Relaxed structures: Cmcm CrB(010) on I41/amd Mo2N(001)

2 cells of CrB(010) on 1 of Mo2N(001), with [10-1] along [100]; the film is strained by +3.8% and +3.6% in the plane and −1.4% along its normal. The learned potential PET-MAD placed the film on the substrate, for up to three pairs of terminations. DFT then relaxed up to 6 Å on each side of the interface, with the rest of the substrate held and the rest of the film rigid, and the same atoms of each slab alone.

The interface (12 B, 12 Cr, 12 Mo and 6 N atoms), relaxed in r2SCAN+rVV10:
42
Lattice="4.2552 0 0 0 4.2552 0 0 0 35.84" pbc="T T F"
N 4.229 2.052 7.108
Mo 2.103 2.256 7.403
Mo 4.241 4.224 7.451
Mo 2.104 0.007 9.16
Mo 4.226 2.08 9.278
N 2.089 2.107 9.4
Mo 4.221 0.022 11.205
N 2.077 0.001 11.286
Mo 2.145 2.131 11.47
Mo 0.004 2.124 13.157
N 0.013 4.248 13.302
Mo 2.142 4.248 13.362
Mo 2.137 2.124 15.1
N 0.011 2.124 15.23
Mo 0.024 0 15.416
N 2.15 2.125 17.172
Mo 0.02 2.136 17.325
Mo 2.148 4.252 17.256
Cr 2.146 2.126 19.085
Cr 0.018 4.255 19.061
B 2.146 0 19.653
B 0.019 2.128 19.698
B 3.198 1.069 20.669
B 1.095 3.186 20.669
Cr 1.069 1.042 21.263
Cr 3.223 3.214 21.263
Cr 3.21 1.063 22.9
Cr 1.083 3.192 22.9
B 1.083 1.063 23.494
B 3.211 3.191 23.494
B 0.018 0 24.501
B 2.146 2.128 24.501
Cr 2.147 0 25.098
Cr 0.019 2.128 25.098
Cr 0.019 0 26.713
Cr 2.147 2.128 26.713
B 0.02 2.127 27.314
B 2.148 4.254 27.314
B 3.212 1.062 28.391
B 1.085 3.189 28.391
Cr 1.084 1.06 28.795
Cr 3.212 3.188 28.795

The strained slab of Cmcm CrB(010) alone (12 B and 12 Cr atoms), relaxed in r2SCAN+rVV10:
24
Lattice="4.2552 0 0 0 4.2552 0 0 0 23.04" pbc="T T F"
Cr 0.047 0.013 6.743
Cr 2.174 2.14 6.743
B 2.174 0.013 7.105
B 0.047 2.14 7.105
B 3.238 1.076 8.184
B 1.111 3.204 8.184
Cr 1.11 1.076 8.803
Cr 3.238 3.204 8.803
Cr 3.238 1.077 10.416
Cr 1.11 3.204 10.416
B 1.11 1.076 11.018
B 3.238 3.204 11.018
B 0.046 0.013 12.025
B 2.173 2.141 12.025
Cr 2.175 0.013 12.622
Cr 0.047 2.141 12.622
Cr 0.046 0.013 14.237
Cr 2.174 2.14 14.237
B 2.175 0.012 14.838
B 0.047 2.139 14.838
B 3.24 1.074 15.915
B 1.112 3.202 15.915
Cr 1.112 1.073 16.319
Cr 3.239 3.201 16.319
